Relaxed surfaces of Ta6O (P-1)

Miller indices refer to the conventional cell with roughly a = 4.8 Å, b = 5.4 Å, c = 5.4 Å, alpha = 115.2°, beta = 69.2°, gamma = 116.5°. A slab's termination, or an adsorbate's site, needn't be the most stable one. Unless it was free, the lattice is the bulk crystal's, which may come from another functional.

A (001) slab (3 O and 18 Ta atoms), relaxed in r2SCAN with the first 7 atoms held:
21
Lattice="4.8634 0 0 2.4274 4.8542 0 0 0 28.2288" pbc="T T F"
O 4.454 3.268 12.286
Ta 3.082 0.018 13.465
Ta 5.509 1.659 13.498
Ta 2.938 3.306 13.65
Ta 3.134 1.645 15.758
Ta 0.563 0.078 15.943
Ta 5.427 3.291 15.91
O 2.578 4.809 7.627
Ta 0.881 1.552 8.696
Ta 3.313 3.31 8.743
Ta 3.307 0.112 8.811
Ta 5.942 3.258 10.89
Ta 0.916 0.04 11.089
Ta 3.359 1.661 11.138
O 1.61 1.688 17.112
Ta 2.694 0.068 18.309
Ta 2.689 3.292 18.306
Ta 4.981 1.687 18.511
Ta 0.212 0.004 20.627
Ta 2.678 1.683 20.594
Ta 5.068 3.366 20.636

A (1-22) slab (5 O and 30 Ta atoms), relaxed in r2SCAN:
35
Lattice="5.8511 0 0 -2.2016 8.4777 0 0 0 24.1753" pbc="T T F"
O 3.336 4.233 7.217
Ta -1.276 5.887 7.494
Ta 0.053 0.097 7.594
Ta 2.147 2.558 7.58
Ta -0.654 2.906 7.553
Ta 1.522 5.528 7.622
Ta 0.665 8.258 7.61
Ta 4.214 1.574 9.705
Ta 1.174 1.316 9.819
Ta 0.421 4.131 9.778
Ta 3.348 4.24 9.766
Ta -0.49 6.798 9.847
Ta 2.567 7.041 9.753
O 0.762 8.423 9.807
Ta 0.809 8.435 12.048
Ta 5.031 2.543 12.105
Ta 2.225 2.804 12.058
O 0.428 4.143 12.088
Ta -1.37 5.483 12.118
Ta 1.675 5.743 12.07
Ta -2.155 8.329 12.127
Ta 1.345 1.489 14.328
Ta 4.14 1.245 14.422
Ta 3.359 4.047 14.409
Ta 0.434 4.156 14.397
Ta -0.319 6.971 14.357
O -2.108 8.341 14.368
Ta 2.492 6.712 14.47
Ta 0.19 0.028 16.566
Ta -0.667 2.758 16.553
Ta 1.51 5.381 16.622
Ta -1.291 5.729 16.595
Ta 0.802 8.19 16.582
Ta 2.131 2.399 16.681
O 3.37 4.053 16.958

A (111) slab (5 O and 30 Ta atoms), relaxed in r2SCAN:
35
Lattice="5.8265 0 0 -2.2322 8.4771 0 0 0 24.2633" pbc="T T F"
O 3.477 3.549 7.29
Ta -2.172 8.437 7.543
Ta 2.47 1.5 7.63
Ta -0.49 2.701 7.598
Ta 1.637 4.444 7.627
Ta -1.372 5.652 7.593
Ta 0.976 7.202 7.637
Ta 4.248 0.745 9.764
Ta 3.497 3.553 9.771
Ta 2.942 6.264 9.798
O 1.086 7.131 9.84
Ta -0.789 7.961 9.822
Ta 0.947 2.218 9.877
Ta 0.152 5.051 9.851
Ta 2.819 1.377 12.133
O 0.956 2.216 12.132
Ta 4.919 3.054 12.13
Ta 1.899 4.272 12.109
Ta 1.13 7.124 12.065
Ta 0.012 0.159 12.154
Ta -1.451 5.785 12.198
Ta 0.964 2.214 14.386
Ta 0.468 4.947 14.442
O -1.406 5.777 14.423
Ta -0.472 7.858 14.412
Ta 4.241 0.878 14.493
Ta 3.49 3.686 14.499
Ta 2.564 6.645 14.466
Ta -0.559 2.931 16.634
Ta -1.297 5.706 16.627
Ta -1.958 8.464 16.636
Ta 2.401 1.73 16.665
Ta 1.852 4.471 16.721
Ta 1.052 7.257 16.67
O 4.261 0.882 16.974

A (01-1) slab (8 O and 48 Ta atoms), relaxed in r2SCAN:
56
Lattice="7.3422 0 0 -1.4414 7.7324 0 0 0 30.9901" pbc="T T F"
O -0.027 4.042 7.467
Ta 0.752 0.616 7.746
Ta 6.101 2.435 7.708
Ta 3.662 1.526 8.756
Ta 1.383 3.176 8.786
Ta -0.695 5.318 8.868
Ta 4.507 7.235 8.923
O 2.323 7.393 9.457
Ta 1.564 0 10.135
Ta 4.497 3.85 10.052
Ta 6.658 1.903 10.22
Ta 2.228 5.505 10.184
Ta 4.455 0.524 11.467
Ta 2.338 2.536 11.468
Ta 0.048 4.375 11.497
Ta 5.258 6.357 11.459
Ta 3.021 5.224 12.725
Ta 0.084 1.352 12.764
Ta 5.164 3.034 12.815
Ta 0.768 6.892 12.814
O 3.019 3.326 13.483
O 5.977 7.176 13.489
Ta 3.848 7.474 14.142
Ta 3.026 1.411 14.205
Ta 0.901 3.602 14.152
Ta 5.978 5.277 14.234
Ta 0.805 0.21 15.495
Ta 6.013 2.243 15.497
Ta 3.748 4.086 15.493
Ta 1.614 6.118 15.495
Ta 3.783 1.051 16.756
Ta 1.518 2.726 16.838
Ta -0.607 4.917 16.786
Ta 4.471 6.587 16.848
O 6.742 3.002 17.507
O 2.342 6.885 17.501
Ta 4.596 3.295 18.175
Ta 2.335 4.977 18.226
Ta 0.209 7.169 18.176
Ta 6.74 1.104 18.265
Ta 2.37 1.954 19.493
Ta 0.081 3.792 19.522
Ta 5.306 5.804 19.523
Ta 3.061 7.704 19.532
Ta 0.19 0.824 20.806
Ta 3.103 4.425 20.77
Ta 5.264 2.478 20.938
Ta 0.855 6.328 20.855
O 5.996 6.668 21.533
Ta 3.114 1.011 22.122
Ta 3.812 6.826 22.067
Ta 1.035 3.152 22.204
Ta 6.098 4.802 22.235
Ta 1.667 5.713 23.244
Ta 3.66 3.894 23.282
O 2.446 2.287 23.523

A (1-10) slab (16 O and 96 Ta atoms), relaxed in r2SCAN:
112
Lattice="10.8546 0 0 -1.0241 10.9084 0 0 0 30.4874" pbc="T T F"
O 0.459 5.35 7.63
O 5.446 10.775 7.64
O 6.002 5.384 7.707
Ta 3.271 2.963 7.762
Ta 4.647 0.618 8.07
Ta 4.161 5.942 8.159
Ta 9.642 6.216 8.171
Ta 5.837 3.563 8.67
Ta 0.509 3.701 8.772
Ta 5.45 9.105 8.79
Ta -0.07 8.946 8.877
Ta 7.313 1.08 9.131
Ta 1.96 1.069 9.237
Ta 1.467 6.532 9.16
Ta 6.917 6.477 9.182
O 9.801 10.81 9.209
Ta 8.495 4.165 9.822
Ta 2.536 9.606 9.781
Ta 8.009 9.687 9.886
Ta 2.982 4.232 10.004
Ta 9.927 1.721 10.337
Ta 4.443 1.837 10.497
Ta 4.001 7.268 10.493
Ta 9.4 7.31 10.569
Ta 5.495 4.935 11.118
Ta 0.027 4.953 11.141
Ta 4.976 10.422 11.103
Ta -0.393 10.359 11.287
Ta 1.418 2.569 11.516
Ta 6.933 2.61 11.453
Ta 1.037 8.057 11.479
Ta 6.437 8.092 11.471
Ta 3.123 0.145 12.425
Ta 8.551 0.165 12.361
Ta 8.018 5.596 12.412
Ta 2.595 5.608 12.454
Ta 4.079 3.168 12.985
Ta 9.507 3.163 12.95
Ta 3.588 8.624 12.982
Ta 9 8.629 13.017
O 2.165 2.01 13.329
O 7.603 2.011 13.289
O 1.67 7.469 13.329
O 7.076 7.471 13.317
Ta 5.693 0.852 13.625
Ta 5.182 6.305 13.64
Ta 0.26 0.842 13.675
Ta -0.241 6.308 13.651
Ta 1.2 3.841 14.249
Ta 6.642 3.845 14.236
Ta 6.126 9.3 14.236
Ta 0.716 9.301 14.254
Ta 2.84 1.424 15.159
Ta 8.228 1.442 15.153
Ta 2.307 6.896 15.187
Ta 7.732 6.886 15.165
Ta 3.709 4.602 15.323
Ta 9.133 4.593 15.3
Ta 3.213 10.046 15.335
Ta 8.6 10.065 15.328
Ta -0.13 2.188 16.233
Ta -0.614 7.647 16.239
Ta 5.314 2.189 16.251
Ta 4.799 7.644 16.252
Ta 0.827 5.18 16.837
Ta 6.259 5.184 16.848
Ta 0.326 10.647 16.812
Ta 5.747 10.637 16.862
O 4.365 4.017 17.17
O 9.771 4.02 17.159
O 3.838 9.478 17.198
O 9.276 9.478 17.159
Ta 2.441 2.86 17.471
Ta 7.853 2.865 17.505
Ta 1.934 8.326 17.537
Ta 7.362 8.321 17.503
Ta 8.845 5.881 18.034
Ta 3.914 0.415 18.126
Ta 9.342 0.435 18.062
Ta 3.423 5.892 18.075
Ta 5.004 3.397 19.017
Ta 10.404 3.432 19.008
Ta -0.832 8.919 18.971
Ta 4.508 8.879 19.035
Ta 0.979 1.13 19.201
Ta 0.559 6.536 19.347
Ta 6.465 1.067 19.385
Ta 5.945 6.553 19.369
Ta 2.04 4.179 19.918
Ta 7.44 4.221 19.995
Ta 6.998 9.651 19.991
Ta 1.513 9.767 20.15
Ta 8.459 7.257 20.484
Ta 3.431 1.802 20.601
Ta 8.905 1.883 20.706
Ta 2.946 7.324 20.665
O 1.64 0.679 21.279
Ta 4.524 5.011 21.305
Ta 9.974 4.957 21.327
Ta 9.481 10.42 21.25
Ta 4.128 10.409 21.357
Ta 0.656 2.543 21.61
Ta 5.991 2.384 21.697
Ta 0.077 7.788 21.715
Ta 5.604 7.925 21.818
Ta 1.799 5.273 22.317
Ta 7.279 5.546 22.329
Ta 6.794 10.871 22.417
Ta 8.169 8.525 22.725
O 5.995 0.714 22.847
O 5.439 6.104 22.78
O 0.127 6.138 22.857
